Relaxed point defects in Ag2CuAsO4 (P1)

Each is one defect in a periodic cell, named by the atoms that it adds and removes. Nearby atoms may have rearranged, and its site needn't be the most stable one. Unless it was free, the lattice is the bulk crystal's, which may come from another functional.

One O vacancy (Ag16As8Cu8O31), relaxed in r2SCAN:
63
Lattice="-0.7898 -10.0898 0.0844 5.8917 0.6761 -8.587 10.3883 5.099 -0.0856" pbc="T T T"
Ag 5.89 0.596 -8.575
Ag 15.842 0.697 -8.595
Ag 10.888 0.679 -8.488
Ag 9.966 -4.74 -8.21
O 11.616 -2.552 -7.466
O 9.367 -0.873 -7.463
O 14.358 -0.792 -7.469
O 14.812 4.226 -7.536
O 6.261 -7.544 -7.429
O 6.679 -2.579 -7.416
O 12.068 2.577 -7.421
As 10.745 3.4 -6.568
Ag 7.624 -4.745 -6.496
As 5.446 -1.809 -6.477
As 10.389 -1.826 -6.506
As 5.028 -6.818 -6.445
Ag 12.4 -4.51 -6.289
Ag 7.859 0.568 -6.292
Ag 12.763 0.603 -6.282
O 9.514 -3.147 -5.878
O 10.028 1.969 -5.89
O 4.212 -8.14 -5.79
O 4.571 -3.091 -5.817
O 5.817 -5.838 -5.3
O 11.086 -0.882 -5.275
O 6.185 -0.833 -5.297
O 11.55 4.227 -5.271
Cu 4.461 -4.291 -4.358
Cu 4.847 0.762 -4.401
Cu 9.839 0.802 -4.425
Ag 8.178 2.827 -4.361
Cu 9.435 -4.327 -4.341
Ag 2.756 -2.255 -4.29
Ag 7.735 -2.276 -4.285
Ag 12.713 -2.257 -4.319
O 3.5 -5.432 -3.175
O 8.891 -0.293 -3.167
O 6.641 1.372 -3.205
O 11.662 1.383 -3.175
O 8.432 -5.387 -3.082
O 6.215 -3.674 -3.122
O 11.206 -3.691 -3.118
O 3.918 -0.318 -3.141
As 2.298 -4.701 -2.184
As 2.676 0.384 -2.178
As 7.649 0.437 -2.216
As 7.207 -4.624 -2.129
Ag 9.601 -2.284 -2.067
Ag 10.086 2.752 -2.033
Ag 4.303 -7.37 -1.939
Ag 4.649 -2.305 -1.947
O 1.419 -6.019 -1.579
O 1.866 -0.951 -1.529
O 6.784 -0.851 -1.544
O 6.281 -5.848 -1.435
O 7.991 -3.652 -0.969
O 3.386 1.369 -0.981
O 8.37 1.418 -1.028
O 3.065 -3.843 -0.925
Cu 1.217 -7.138 -0.112
Cu 1.701 -2.127 -0.059
Cu 6.663 -2.073 -0.079
Cu 7.013 3.017 -0.088
